Relaxed surfaces of Cu23O12 (P-3m1)

Miller indices refer to the conventional cell with roughly a = 6.0 Å, c = 14.6 Å. A slab's termination, or an adsorbate's site, needn't be the most stable one. Unless it was free, the lattice is the bulk crystal's, which may come from another functional.

A (0001) slab (23 Cu and 12 O atoms), relaxed in r2SCAN with the first 14 atoms held:
35
Lattice="5.9738 0 0 -2.9869 5.1734 0 0 0 27.5904" pbc="T T F"
O 0 3.449 10.599
O 2.987 1.724 11.884
Cu 0 3.449 12.437
Cu 1.491 0.861 12.486
Cu 4.483 0.861 12.486
Cu 2.987 3.452 12.486
O 0 0 13.11
O 0 3.449 14.284
Cu 0 0 14.939
Cu 2.987 0 14.939
Cu -1.493 2.587 14.939
Cu 1.493 2.587 14.939
O 2.987 1.724 15.594
O 0 0 16.768
O 0 3.449 7.13
Cu -1.43 2.623 7.828
Cu 1.43 2.623 7.828
Cu 0 5.101 7.828
O 2.987 1.725 8.191
O 0 0 9.326
Cu 0 1.705 9.942
Cu -1.511 4.321 9.942
Cu 1.511 4.321 9.942
Cu 2.987 1.725 10.035
Cu 0.023 1.745 17.338
Cu 1.439 4.306 17.265
Cu 3.176 1.634 17.448
Cu -1.483 4.314 17.372
O -0.016 3.445 18.021
O 3.482 1.491 19.298
Cu 1.133 3.117 19.491
Cu 4.978 0.505 19.805
Cu 1.884 0.707 19.8
Cu 3.465 3.251 19.857
O -2.482 4.936 20.494

A (0001) slab (23 Cu and 12 O atoms), relaxed in r2SCAN with the first 17 atoms held:
35
Lattice="5.9738 0 0 -2.9869 5.1734 0 0 0 27.5904" pbc="T T F"
O 0 3.449 5.88
Cu -1.43 2.623 6.578
Cu 1.43 2.623 6.578
Cu 0 5.101 6.578
O 2.987 1.725 6.941
O 0 0 8.076
Cu 0 1.705 8.692
Cu -1.511 4.321 8.692
Cu 1.511 4.321 8.692
Cu 2.987 1.725 8.785
O 0 3.449 9.349
O 2.987 1.724 10.634
Cu 1.491 0.861 11.236
Cu 4.483 0.861 11.236
Cu 0 3.449 11.187
Cu 2.987 3.452 11.236
O 0 0 11.86
O -0.003 3.44 13.038
Cu 1.488 2.578 13.725
Cu 4.477 2.574 13.712
Cu -2.95 5.15 13.683
Cu 0.005 5.164 13.724
O 2.984 1.718 14.403
O -2.929 5.118 15.507
Cu 1.483 4.267 16.002
Cu 0.068 1.691 16.081
Cu -1.428 4.254 16.126
Cu 3.222 1.586 16.249
O 0.043 3.389 16.78
O 3.601 1.379 18.082
Cu 1.275 2.976 18.163
Cu 5.101 0.393 18.569
Cu 2.004 0.591 18.576
Cu 3.584 3.139 18.635
O -2.364 4.824 19.265

A (0001) slab with H2O added as an adsorbate (69 Cu, 2 H and 37 O atoms), relaxed in r2SCAN with the first 51 atoms held:
108
Lattice="0 10.3469 0 -8.9607 5.1734 0 0 0 27.5904" pbc="T T F"
O -5.974 3.449 5.88
O 0 3.449 5.88
O -2.987 8.622 5.88
Cu -4.544 2.623 6.578
Cu -1.43 2.623 6.578
Cu -5.974 5.101 6.578
Cu 0 5.101 6.578
Cu -7.531 7.796 6.578
Cu -4.417 7.797 6.578
Cu -1.557 7.796 6.578
Cu -2.987 10.274 6.578
Cu -7.404 12.97 6.578
O -2.987 1.725 6.941
O -5.974 6.898 6.941
O 0 6.898 6.941
O 0 0 8.076
O -2.987 5.173 8.076
O -5.974 10.347 8.076
Cu 0 1.705 8.692
Cu -7.485 4.321 8.692
Cu -4.463 4.321 8.692
Cu -1.511 4.321 8.692
Cu -2.987 6.878 8.692
Cu -7.45 9.495 8.692
Cu -4.498 9.495 8.692
Cu -1.476 9.495 8.692
Cu -5.974 12.051 8.692
Cu -2.987 1.725 8.785
Cu -5.974 6.898 8.785
Cu 0 6.898 8.785
O -5.974 3.449 9.349
O 0 3.449 9.349
O -2.987 8.622 9.349
O -2.987 1.724 10.634
O -5.974 6.898 10.634
O 0 6.898 10.634
Cu -1.491 0.861 11.236
Cu -5.974 3.449 11.187
Cu 0 3.449 11.187
Cu -2.987 3.452 11.236
Cu -7.47 6.034 11.236
Cu -4.478 6.034 11.236
Cu -1.496 6.034 11.236
Cu -5.974 8.625 11.236
Cu -2.987 8.622 11.187
Cu 0 8.625 11.236
Cu -7.465 11.208 11.236
Cu -4.483 11.208 11.236
O 0 0 11.86
O -2.987 5.173 11.86
O -5.974 10.347 11.86
O -0.014 3.432 13.034
O -5.951 3.452 13.034
O -2.995 8.639 13.039
Cu -1.504 2.578 13.728
Cu -5.965 5.179 13.701
Cu -2.998 5.187 13.689
Cu -0.006 5.169 13.655
Cu -7.47 7.765 13.711
Cu -4.478 7.763 13.707
Cu -1.501 7.77 13.677
Cu -5.889 10.292 13.688
Cu -2.984 10.354 13.728
Cu -0.02 10.351 13.687
Cu -7.458 12.934 13.656
Cu -4.476 12.922 13.733
O 0.001 6.899 14.296
O -5.973 6.904 14.376
O -2.99 12.066 14.43
O -0.03 0.041 15.515
O -3.028 5.189 15.519
O -5.805 10.234 15.515
Cu -0.033 1.821 15.993
Cu -4.563 4.292 16.006
Cu -1.499 4.352 16.101
Cu -7.377 9.453 16.08
Cu -8.838 12.004 16.137
Cu -5.921 11.993 16.057
Cu -7.51 14.642 16.095
Cu -5.872 6.782 16.222
Cu -2.916 6.889 16.221
Cu -4.335 9.392 16.237
Cu -1.428 9.446 16.247
Cu -2.84 1.654 16.28
O -8.941 8.707 16.697
O -6.035 13.73 16.657
O -2.864 8.569 16.987
O -8.69 11.895 17.978
O -2.644 1.575 18.141
O -5.717 6.613 18.074
Cu -5.059 3.122 18.26
Cu -8.318 7.87 18.283
Cu -1.274 5.793 18.416
Cu -7.125 11.009 18.43
Cu -5.794 8.428 18.502
Cu -4.255 11.083 18.545
Cu -8.739 13.673 18.493
Cu -1.065 0.741 18.647
Cu -4.21 5.632 18.55
Cu -2.702 3.317 18.729
Cu -7.242 5.777 18.67
Cu -2.698 8.083 18.755
O -5.693 10.136 19.109
O -2.668 5.021 19.343
O -8.677 15.275 19.343
H -2.612 6.485 20.462
O -2.64 7.467 20.584
H -1.83 7.723 21.042

A (0001) slab with H2O added as an adsorbate (69 Cu, 2 H and 37 O atoms), relaxed in r2SCAN with the first 54 atoms held:
108
Lattice="0 10.3469 0 -8.9607 5.1734 0 0 0 27.5904" pbc="T T F"
O -8.456 4.936 5.846
O -2.482 4.936 5.846
O -5.469 10.11 5.846
Cu -2.509 3.251 6.483
Cu -3.982 5.679 6.536
Cu -7.077 5.88 6.541
Cu -1.103 5.88 6.541
Cu -5.495 8.424 6.483
Cu -6.969 10.852 6.536
Cu -0.996 10.852 6.536
Cu -4.09 11.054 6.541
Cu -8.482 13.598 6.483
Cu -4.84 3.117 6.849
Cu -7.827 8.291 6.849
Cu -1.853 8.291 6.849
O -2.492 1.491 7.043
O -5.479 6.664 7.043
O -8.466 11.837 7.043
O -0.016 3.445 8.319
O -3.002 8.618 8.319
O -5.989 13.792 8.319
Cu -2.798 1.634 8.892
Cu -5.785 6.808 8.892
Cu -8.772 11.981 8.892
Cu -7.456 4.314 8.968
Cu -1.483 4.314 8.968
Cu -8.937 6.918 9.003
Cu -2.964 6.918 9.003
Cu -4.47 9.487 8.968
Cu -5.951 12.091 9.003
Cu -4.535 4.306 9.075
Cu -7.522 9.48 9.075
Cu -1.548 9.48 9.075
O 0 0 9.573
O -2.987 5.173 9.573
O -5.974 10.347 9.573
O -2.987 1.724 10.747
O -5.974 6.898 10.747
O 0 6.898 10.747
Cu 0 0 11.401
Cu -4.48 2.587 11.401
Cu -1.493 2.587 11.401
Cu -5.974 5.173 11.401
Cu -2.987 5.173 11.401
Cu 0 5.173 11.401
Cu -7.467 7.76 11.401
Cu -4.48 7.76 11.401
Cu -1.493 7.76 11.401
Cu -5.974 10.347 11.401
Cu -2.987 10.347 11.401
Cu -7.467 12.934 11.401
O -5.974 3.449 12.056
O 0 3.449 12.056
O -2.987 8.622 12.056
O -0.003 0.002 13.239
O -2.995 5.179 13.239
O -5.979 10.344 13.239
Cu -1.496 0.864 13.874
Cu -5.965 3.445 13.894
Cu -2.992 3.455 13.873
Cu -0.002 3.466 13.894
Cu -7.473 6.036 13.882
Cu -4.486 6.039 13.883
Cu -1.5 6.035 13.878
Cu -5.979 8.623 13.882
Cu -3 8.619 13.893
Cu -0.003 8.625 13.875
Cu -7.469 11.209 13.876
Cu -4.489 11.209 13.875
O -2.993 1.728 14.493
O -5.98 6.899 14.512
O -0.004 6.898 14.498
O -0.009 3.482 15.718
O -3.01 8.619 15.717
O -5.958 13.785 15.719
Cu -0.011 6.937 16.34
Cu -2.967 12.055 16.334
Cu -0.007 1.734 16.366
Cu -7.471 4.316 16.365
Cu -4.478 4.333 16.426
Cu -1.518 4.348 16.4
Cu -5.99 6.898 16.357
Cu -3.007 6.885 16.407
Cu -7.455 9.489 16.427
Cu -4.511 9.488 16.405
Cu -1.498 9.492 16.373
Cu -5.964 12.046 16.403
O -0.003 0.008 16.973
O -2.998 5.184 17.038
O -5.978 10.346 17.039
O -2.93 1.694 18.173
O -6.004 6.893 18.193
O -0.007 6.98 18.178
Cu -4.487 2.59 18.513
Cu -1.413 2.66 18.521
Cu -5.983 5.083 18.543
Cu -0.01 5.183 18.515
Cu -7.564 7.811 18.544
Cu -4.45 7.79 18.542
Cu -1.589 7.826 18.547
Cu -2.988 10.249 18.546
Cu -7.374 12.987 18.522
H -8.76 5.301 18.703
O -5.909 3.411 19.208
O -0.013 3.539 19.209
O -3.03 8.61 19.271
O -8.317 5.554 19.545
H -8.878 5.261 20.27

A (0001) slab (69 Cu and 36 O atoms), relaxed in r2SCAN with the first 51 atoms held:
105
Lattice="0 10.3469 0 -8.9607 5.1734 0 0 0 27.5904" pbc="T T F"
O -5.974 3.449 5.88
O 0 3.449 5.88
O -2.987 8.622 5.88
Cu -4.544 2.623 6.578
Cu -1.43 2.623 6.578
Cu -5.974 5.101 6.578
Cu 0 5.101 6.578
Cu -7.531 7.796 6.578
Cu -4.417 7.797 6.578
Cu -1.557 7.796 6.578
Cu -2.987 10.274 6.578
Cu -7.404 12.97 6.578
O -2.987 1.725 6.941
O -5.974 6.898 6.941
O 0 6.898 6.941
O 0 0 8.076
O -2.987 5.173 8.076
O -5.974 10.347 8.076
Cu 0 1.705 8.692
Cu -7.485 4.321 8.692
Cu -4.463 4.321 8.692
Cu -1.511 4.321 8.692
Cu -2.987 6.878 8.692
Cu -7.45 9.495 8.692
Cu -4.498 9.495 8.692
Cu -1.476 9.495 8.692
Cu -5.974 12.051 8.692
Cu -2.987 1.725 8.785
Cu -5.974 6.898 8.785
Cu 0 6.898 8.785
O -5.974 3.449 9.349
O 0 3.449 9.349
O -2.987 8.622 9.349
O -2.987 1.724 10.634
O -5.974 6.898 10.634
O 0 6.898 10.634
Cu -1.491 0.861 11.236
Cu -5.974 3.449 11.187
Cu 0 3.449 11.187
Cu -2.987 3.452 11.236
Cu -7.47 6.034 11.236
Cu -4.478 6.034 11.236
Cu -1.496 6.034 11.236
Cu -5.974 8.625 11.236
Cu -2.987 8.622 11.187
Cu 0 8.625 11.236
Cu -7.465 11.208 11.236
Cu -4.483 11.208 11.236
O 0 0 11.86
O -2.987 5.173 11.86
O -5.974 10.347 11.86
O -5.973 3.454 13.038
O -8.957 8.619 13.037
O -2.99 8.621 13.038
Cu -1.49 2.579 13.711
Cu -8.915 5.158 13.685
Cu -5.97 5.177 13.733
Cu -2.977 5.165 13.682
Cu -7.467 7.762 13.735
Cu -4.479 7.756 13.734
Cu -1.493 7.764 13.716
Cu -8.952 10.348 13.705
Cu -5.933 10.313 13.684
Cu -2.983 10.349 13.704
Cu -7.465 12.929 13.701
Cu -4.484 12.932 13.719
O -5.977 6.901 14.426
O -8.958 12.073 14.385
O -2.988 12.069 14.391
O -8.857 5.16 15.509
O -2.988 5.169 15.506
O -5.897 10.265 15.508
Cu -4.52 4.263 15.994
Cu -8.939 6.929 16.024
Cu -2.962 6.95 15.99
Cu -7.46 9.448 16.045
Cu -7.378 4.266 16.136
Cu -1.481 4.304 16.103
Cu -4.386 9.428 16.136
Cu -1.389 9.447 16.114
Cu -5.896 12.003 16.113
Cu -2.762 1.621 16.235
Cu -8.766 11.927 16.229
Cu -5.73 6.749 16.271
O -8.958 8.631 16.747
O -2.88 8.624 16.793
O -5.933 13.707 16.794
O -2.438 1.452 18.077
O -5.339 6.519 18.104
O -8.479 11.729 18.072
Cu -4.715 3.092 18.216
Cu -2.077 7.691 18.227
Cu -7.87 7.929 18.152
Cu -0.836 0.631 18.531
Cu -6.949 10.777 18.515
Cu -4.052 10.989 18.516
Cu -8.572 13.529 18.521
Cu -6.938 5.729 18.593
Cu -5.471 8.307 18.564
Cu -2.422 3.168 18.723
Cu -3.8 5.63 18.671
Cu -0.987 5.672 18.723
O -8.403 4.861 19.183
O -5.442 10.014 19.151
O -2.38 4.807 19.457

A (0001) slab with NH3 added as an adsorbate (69 Cu, 3 H, 1 N and 36 O atoms), relaxed in r2SCAN with the first 51 atoms held:
109
Lattice="0 10.3469 0 -8.9607 5.1734 0 0 0 27.5904" pbc="T T F"
O -5.974 3.449 5.88
O 0 3.449 5.88
O -2.987 8.622 5.88
Cu -4.544 2.623 6.578
Cu -1.43 2.623 6.578
Cu -5.974 5.101 6.578
Cu 0 5.101 6.578
Cu -7.531 7.796 6.578
Cu -4.417 7.797 6.578
Cu -1.557 7.796 6.578
Cu -2.987 10.274 6.578
Cu -7.404 12.97 6.578
O -2.987 1.725 6.941
O -5.974 6.898 6.941
O 0 6.898 6.941
O 0 0 8.076
O -2.987 5.173 8.076
O -5.974 10.347 8.076
Cu 0 1.705 8.692
Cu -7.485 4.321 8.692
Cu -4.463 4.321 8.692
Cu -1.511 4.321 8.692
Cu -2.987 6.878 8.692
Cu -7.45 9.495 8.692
Cu -4.498 9.495 8.692
Cu -1.476 9.495 8.692
Cu -5.974 12.051 8.692
Cu -2.987 1.725 8.785
Cu -5.974 6.898 8.785
Cu 0 6.898 8.785
O -5.974 3.449 9.349
O 0 3.449 9.349
O -2.987 8.622 9.349
O -2.987 1.724 10.634
O -5.974 6.898 10.634
O 0 6.898 10.634
Cu -1.491 0.861 11.236
Cu -5.974 3.449 11.187
Cu 0 3.449 11.187
Cu -2.987 3.452 11.236
Cu -7.47 6.034 11.236
Cu -4.478 6.034 11.236
Cu -1.496 6.034 11.236
Cu -5.974 8.625 11.236
Cu -2.987 8.622 11.187
Cu 0 8.625 11.236
Cu -7.465 11.208 11.236
Cu -4.483 11.208 11.236
O 0 0 11.86
O -2.987 5.173 11.86
O -5.974 10.347 11.86
O 0 3.454 13.039
O -2.974 8.631 13.035
O -5.971 13.787 13.035
Cu -4.471 2.598 13.72
Cu -1.486 2.584 13.713
Cu -2.904 5.13 13.689
Cu -5.968 5.174 13.668
Cu -7.465 7.764 13.684
Cu -4.473 7.762 13.668
Cu -1.494 7.754 13.72
Cu -8.95 10.349 13.713
Cu -0.015 10.342 13.687
Cu -5.971 10.37 13.687
Cu -2.982 10.355 13.713
Cu -7.468 12.933 13.714
O -5.967 6.899 14.323
O -2.98 1.732 14.394
O -8.959 12.069 14.395
O -2.815 5.083 15.516
O -0.059 10.317 15.514
O -5.964 10.428 15.514
Cu -1.604 9.444 16.006
Cu -5.985 12.202 16.008
Cu -7.479 4.349 16.119
Cu -4.387 4.312 16.091
Cu -2.93 6.829 16.093
Cu -4.506 9.49 16.118
Cu -1.331 4.228 16.186
Cu -8.887 6.849 16.184
Cu -5.857 6.84 16.168
Cu -7.376 9.463 16.186
Cu -8.8 12.024 16.243
Cu -2.853 11.972 16.242
O -5.945 3.565 16.716
O -3.061 8.552 16.717
O -8.812 8.549 16.878
O -5.72 6.766 18.014
O -2.686 11.842 18.099
O -8.602 11.953 18.1
Cu -2.033 8.411 18.303
Cu -5.286 13.102 18.297
Cu -2.78 3.308 18.518
Cu -7.272 5.878 18.496
Cu -4.157 5.86 18.456
Cu -1.259 5.953 18.516
Cu -5.726 8.555 18.493
Cu -1.182 10.883 18.619
Cu -7.016 11.13 18.612
Cu -8.623 8.449 18.703
Cu -4.217 11.007 18.692
Cu -8.644 13.696 18.696
O -2.694 5.019 19.128
O -5.667 10.162 19.347
O -8.632 5.026 19.357
N -8.503 8.388 20.605
H -8.472 7.421 20.919
H -7.651 8.852 20.912
H -0.333 3.67 21.053
